Relaxed structures: Pnma BeAl2O4(100) on P63/mmc MoSe2(0001)

3 cells of BeAl2O4(100) on 8 of MoSe2(0001), with [010] along [1-100]; the film is strained by +5.0% and +0.0% in the plane and −1.2% along its normal. The learned potential PET-MAD placed the film on the substrate, for up to three pairs of terminations. DFT then relaxed up to 6 Å on each side of the interface, with the rest of the substrate held and the rest of the film rigid, and the same atoms of each slab alone.

The interface (48 Al, 24 Be, 32 Mo, 96 O and 64 Se atoms), relaxed in r2SCAN+rVV10:
264
Lattice="0 5.733 0 -13.2399 0 0 0 0 56" pbc="T T F"
Se -11.58 0.955 6.663
Se -8.27 0.955 6.663
Se -4.96 0.955 6.663
Se -1.65 0.955 6.663
Se -13.235 3.822 6.663
Se -9.925 3.822 6.663
Se -6.615 3.822 6.663
Se -3.305 3.822 6.663
Mo -13.237 1.91 8.318
Mo -9.927 1.91 8.318
Mo -6.617 1.91 8.318
Mo -3.307 1.91 8.318
Mo -11.582 4.777 8.318
Mo -8.272 4.777 8.318
Mo -4.962 4.777 8.318
Mo -1.652 4.777 8.318
Se -11.582 0.954 9.967
Se -8.272 0.954 9.967
Se -4.962 0.954 9.967
Se -1.653 0.954 9.967
Se -13.237 3.821 9.967
Se -9.928 3.821 9.967
Se -6.617 3.821 9.967
Se -3.307 3.821 9.967
Se -9.93 1.911 13.252
Se -6.62 1.911 13.252
Se -3.31 1.911 13.252
Se 0 1.911 13.252
Se -11.585 4.777 13.252
Se -8.275 4.777 13.252
Se -4.965 4.777 13.252
Se -1.655 4.777 13.252
Mo -11.585 0.956 14.911
Mo -8.275 0.956 14.911
Mo -4.965 0.956 14.911
Mo -1.655 0.956 14.911
Mo -9.93 3.822 14.911
Mo -6.62 3.822 14.911
Mo -3.31 3.822 14.911
Mo 0 3.822 14.911
Se -9.93 1.911 16.57
Se -6.62 1.911 16.57
Se -3.31 1.911 16.57
Se 0 1.911 16.57
Se -11.585 4.777 16.57
Se -8.275 4.777 16.57
Se -4.965 4.777 16.57
Se -1.655 4.777 16.57
Se -11.585 0.956 19.815
Se -8.275 0.956 19.815
Se -4.965 0.956 19.815
Se -1.655 0.956 19.815
Se -9.93 3.822 19.815
Se -6.62 3.822 19.815
Se -3.31 3.822 19.815
Se 0 3.822 19.815
Mo -9.93 1.911 21.474
Mo -6.62 1.911 21.474
Mo -3.31 1.911 21.474
Mo 0 1.911 21.474
Mo -11.585 4.777 21.474
Mo -8.275 4.777 21.474
Mo -4.965 4.777 21.474
Mo -1.655 4.777 21.474
Se -11.585 0.956 23.133
Se -8.275 0.956 23.133
Se -4.965 0.956 23.133
Se -1.655 0.956 23.133
Se -9.93 3.822 23.133
Se -6.62 3.822 23.133
Se -3.31 3.822 23.133
Se 0 3.822 23.133
Se -1.665 4.748 26.349
Se -9.929 1.898 26.413
Se -6.648 1.898 26.42
Se -3.339 1.878 26.361
Se 0.001 1.882 26.36
Se -11.58 4.749 26.395
Se -4.998 4.755 26.413
Se -8.288 4.757 26.464
Mo -11.6 0.933 28.042
Mo -1.67 0.933 28.007
Mo -3.301 3.779 28.013
Mo -0.02 3.792 28.016
Mo -8.29 0.962 28.097
Mo -4.977 0.956 28.06
Mo -9.969 3.786 28.091
Mo -6.621 3.774 28.101
Se -9.983 1.885 29.736
Se -3.292 1.887 29.702
Se -0.028 1.888 29.672
Se -11.656 4.76 29.727
Se -8.292 4.755 29.726
Se -4.912 4.76 29.671
Se -1.67 4.761 29.655
Se -6.614 1.88 29.771
Al -8.859 4.74 32.282
Al -4.511 4.742 32.33
O -9.654 0.504 32.42
O -5.26 0.525 32.428
O -0.824 0.519 32.4
O -9.652 3.243 32.425
O -5.259 3.224 32.423
O -0.825 3.231 32.399
Al -0.061 4.741 32.365
Be -8.948 1.873 32.984
Be -4.54 1.874 32.984
Be -0.108 1.875 32.974
O -11.83 1.874 33.184
O -7.431 1.873 33.194
O -3.017 1.874 33.182
O -3.044 4.741 33.235
O -11.86 4.74 33.283
O -7.453 4.74 33.274
Al -10.854 0.509 33.896
Al -6.454 0.515 33.9
Al -2.04 0.513 33.878
Al -10.853 3.238 33.897
Al -6.454 3.232 33.9
Al -2.04 3.235 33.878
O -0.895 1.874 34.54
O -9.719 1.872 34.553
O -5.31 1.874 34.56
O -9.862 4.741 34.735
O -5.445 4.74 34.718
O -1.029 4.741 34.696
Be -12.713 4.739 34.901
Be -8.308 4.739 34.887
Be -3.895 4.739 34.897
O -11.957 0.32 35.445
O -7.541 0.316 35.445
O -3.125 0.314 35.434
O -11.958 3.425 35.444
O -7.543 3.429 35.444
O -3.126 3.432 35.433
Al -12.981 1.872 35.989
Al -8.569 1.872 35.995
Al -4.156 1.873 35.993
Al -10.752 4.74 36.45
Al -6.346 4.739 36.447
Al -1.929 4.739 36.444
O -9.746 0.542 37.043
O -5.332 0.542 37.043
O -0.919 0.542 37.043
O -9.749 3.203 37.039
O -5.335 3.203 37.039
O -0.922 3.203 37.039
O -12.078 1.871 37.703
Be -10.501 1.873 37.686
O -7.665 1.871 37.703
Be -6.088 1.873 37.686
O -3.251 1.871 37.703
Be -1.675 1.873 37.686
O -11.878 4.736 37.911
O -7.464 4.736 37.911
O -3.051 4.736 37.911
Al -13.01 0.437 38.544
Al -8.597 0.437 38.544
Al -4.184 0.437 38.544
Al -13.012 3.305 38.542
Al -8.599 3.305 38.542
Al -4.186 3.305 38.542
O -9.73 1.87 39.175
O -5.317 1.87 39.175
O -0.903 1.87 39.175
Be -11.111 4.74 39.401
O -9.535 4.738 39.381
Be -6.697 4.74 39.401
O -5.121 4.738 39.381
Be -2.284 4.74 39.401
O -0.708 4.738 39.381
O -11.868 0.338 40.048
O -7.455 0.338 40.048
O -3.041 0.338 40.048
O -11.863 3.407 40.042
O -7.45 3.407 40.042
O -3.037 3.407 40.042
Al -10.849 1.87 40.636
Al -6.435 1.87 40.636
Al -2.022 1.87 40.636
Al -13.057 4.734 41.078
Al -8.644 4.734 41.078
Al -4.23 4.734 41.078
O -9.657 0.538 41.67
O -5.244 0.538 41.67
O -0.83 0.538 41.67
O -9.659 3.203 41.675
O -5.246 3.203 41.675
O -0.833 3.203 41.675
O -11.743 1.868 42.33
Be -8.906 1.869 42.317
O -7.33 1.868 42.33
Be -4.493 1.869 42.317
O -2.916 1.868 42.33
Be -0.08 1.869 42.317
O -11.94 4.736 42.541
O -7.526 4.736 42.541
O -3.113 4.736 42.541
Al -10.806 0.436 43.172
Al -6.393 0.436 43.172
Al -1.979 0.436 43.172
Al -10.809 3.3 43.175
Al -6.395 3.3 43.175
Al -1.982 3.3 43.175
O -9.673 1.868 43.81
O -5.26 1.868 43.81
O -0.847 1.868 43.81
Be -12.709 4.735 44.032
O -9.873 4.735 44.014
Be -8.296 4.735 44.032
O -5.459 4.735 44.014
Be -3.883 4.735 44.032
O -1.046 4.735 44.014
O -11.955 0.334 44.674
O -7.541 0.334 44.674
O -3.128 0.334 44.674
O -11.952 3.407 44.678
O -7.539 3.407 44.678
O -3.125 3.407 44.678
Al -12.962 1.869 45.266
Al -8.549 1.869 45.266
Al -4.136 1.869 45.266
Al -10.781 4.736 45.724
Al -6.368 4.736 45.724
Al -1.955 4.736 45.724
O -9.744 0.563 46.255
O -5.331 0.563 46.255
O -0.918 0.563 46.255
O -9.741 3.176 46.254
O -5.328 3.176 46.254
O -0.915 3.176 46.254
Be -10.504 1.871 46.788
Be -6.09 1.871 46.788
Be -1.677 1.871 46.788
O -12.05 1.869 47.03
O -7.637 1.869 47.03
O -3.224 1.869 47.03
O -11.95 4.737 47.15
O -7.537 4.737 47.15
O -3.124 4.737 47.15
Al -13.092 0.35 47.822
Al -8.678 0.35 47.822
Al -4.265 0.35 47.822
Al -13.091 3.391 47.822
Al -8.677 3.391 47.822
Al -4.264 3.391 47.822
O -9.668 1.871 48.432
O -5.254 1.871 48.432
O -0.841 1.871 48.432
O -9.672 4.737 48.5
O -5.259 4.737 48.5
O -0.846 4.737 48.5
Be -11.179 4.737 48.783
Be -6.766 4.737 48.783
Be -2.352 4.737 48.783
Al -11.182 1.872 49.227
Al -6.769 1.872 49.227
Al -2.356 1.872 49.227
O -11.904 0.352 49.31
O -7.491 0.352 49.31
O -3.078 0.352 49.31
O -11.905 3.39 49.31
O -7.492 3.39 49.31
O -3.078 3.39 49.31

The strained slab of Pnma BeAl2O4(100) alone (48 Al, 24 Be and 96 O atoms), relaxed in r2SCAN+rVV10:
168
Lattice="0 5.733 0 -13.2399 0 0 0 0 30.24" pbc="T T F"
O -9.708 0.515 6.669
O -5.295 0.515 6.669
O -0.882 0.515 6.669
O -9.708 3.211 6.67
O -5.295 3.211 6.67
O -0.882 3.211 6.67
Al -8.996 4.729 6.773
Al -4.582 4.73 6.773
Al -0.169 4.73 6.773
Be -8.982 1.863 7.185
Be -4.569 1.863 7.185
Be -0.155 1.863 7.185
O -11.891 1.863 7.477
O -7.478 1.863 7.477
O -3.064 1.863 7.476
O -11.886 4.73 7.553
O -7.472 4.73 7.553
O -3.059 4.73 7.553
Al -10.896 0.521 8.15
Al -6.482 0.521 8.15
Al -2.069 0.521 8.15
Al -10.896 3.204 8.151
Al -6.483 3.204 8.151
Al -2.069 3.204 8.151
O -9.756 1.863 8.828
O -5.342 1.863 8.827
O -0.929 1.863 8.827
O -9.845 4.73 8.939
O -5.432 4.73 8.939
O -1.019 4.73 8.939
Be -12.711 4.729 9.187
Be -8.298 4.729 9.187
Be -3.884 4.729 9.187
O -11.955 0.303 9.722
O -7.541 0.303 9.722
O -3.128 0.302 9.722
O -11.955 3.423 9.721
O -7.542 3.423 9.721
O -3.129 3.423 9.721
Al -12.997 1.863 10.25
Al -8.584 1.863 10.25
Al -4.171 1.863 10.25
Al -10.762 4.73 10.713
Al -6.349 4.73 10.713
Al -1.936 4.73 10.713
O -9.753 0.533 11.305
O -5.34 0.533 11.305
O -0.926 0.533 11.305
O -9.756 3.194 11.301
O -5.342 3.194 11.301
O -0.929 3.194 11.301
Be -10.509 1.864 11.948
Be -6.095 1.864 11.948
Be -1.682 1.864 11.948
O -12.085 1.863 11.965
O -7.672 1.863 11.965
O -3.259 1.863 11.965
O -11.885 4.727 12.173
O -7.472 4.727 12.173
O -3.058 4.727 12.173
Al -13.018 0.429 12.806
Al -8.604 0.429 12.806
Al -4.191 0.429 12.806
Al -13.019 3.296 12.804
Al -8.606 3.296 12.804
Al -4.193 3.296 12.804
O -9.737 1.861 13.437
O -5.324 1.861 13.437
O -0.91 1.861 13.437
O -9.542 4.729 13.643
O -5.129 4.729 13.643
O -0.715 4.729 13.643
Be -11.118 4.731 13.663
Be -6.704 4.731 13.663
Be -2.291 4.731 13.663
O -11.875 0.329 14.31
O -7.462 0.329 14.31
O -3.048 0.329 14.31
O -11.871 3.398 14.304
O -7.457 3.398 14.304
O -3.044 3.398 14.304
Al -10.856 1.861 14.898
Al -6.443 1.861 14.898
Al -2.029 1.861 14.898
Al -13.064 4.725 15.34
Al -8.651 4.725 15.34
Al -4.237 4.725 15.34
O -9.664 0.529 15.932
O -5.251 0.529 15.932
O -0.838 0.529 15.932
O -9.667 3.194 15.937
O -5.253 3.194 15.937
O -0.84 3.194 15.937
O -11.75 1.859 16.592
Be -8.913 1.86 16.579
O -7.337 1.859 16.592
Be -4.5 1.86 16.579
O -2.924 1.859 16.592
Be -0.087 1.86 16.579
O -11.947 4.728 16.802
O -7.534 4.728 16.802
O -3.12 4.728 16.802
Al -10.813 0.427 17.434
Al -6.4 0.427 17.434
Al -1.987 0.427 17.434
Al -10.816 3.291 17.436
Al -6.402 3.291 17.436
Al -1.989 3.291 17.436
O -9.68 1.859 18.072
O -5.267 1.859 18.072
O -0.854 1.859 18.072
Be -12.716 4.727 18.294
O -9.88 4.726 18.276
Be -8.303 4.727 18.294
O -5.466 4.726 18.276
Be -3.89 4.727 18.294
O -1.053 4.726 18.276
O -11.962 0.325 18.936
O -7.549 0.325 18.936
O -3.135 0.325 18.936
O -11.959 3.398 18.94
O -7.546 3.398 18.94
O -3.133 3.398 18.94
Al -12.97 1.86 19.528
Al -8.556 1.86 19.528
Al -4.143 1.86 19.528
Al -10.789 4.727 19.986
Al -6.375 4.727 19.986
Al -1.962 4.727 19.986
O -9.752 0.554 20.517
O -5.338 0.554 20.517
O -0.925 0.554 20.517
O -9.749 3.167 20.516
O -5.335 3.167 20.516
O -0.922 3.167 20.516
Be -10.511 1.862 21.049
Be -6.097 1.862 21.049
Be -1.684 1.862 21.049
O -12.057 1.86 21.292
O -7.644 1.86 21.292
O -3.231 1.86 21.292
O -11.958 4.729 21.412
O -7.544 4.729 21.412
O -3.131 4.729 21.412
Al -13.099 0.341 22.084
Al -8.685 0.341 22.084
Al -4.272 0.341 22.084
Al -13.098 3.382 22.084
Al -8.685 3.382 22.084
Al -4.271 3.382 22.084
O -9.675 1.863 22.694
O -5.262 1.863 22.694
O -0.848 1.863 22.694
O -9.679 4.728 22.762
O -5.266 4.728 22.762
O -0.853 4.728 22.762
Be -11.186 4.729 23.045
Be -6.773 4.729 23.045
Be -2.359 4.729 23.045
Al -11.19 1.863 23.489
Al -6.776 1.863 23.489
Al -2.363 1.863 23.489
O -11.911 0.343 23.572
O -7.498 0.343 23.572
O -3.085 0.343 23.572
O -11.912 3.381 23.572
O -7.499 3.381 23.572
O -3.086 3.381 23.572
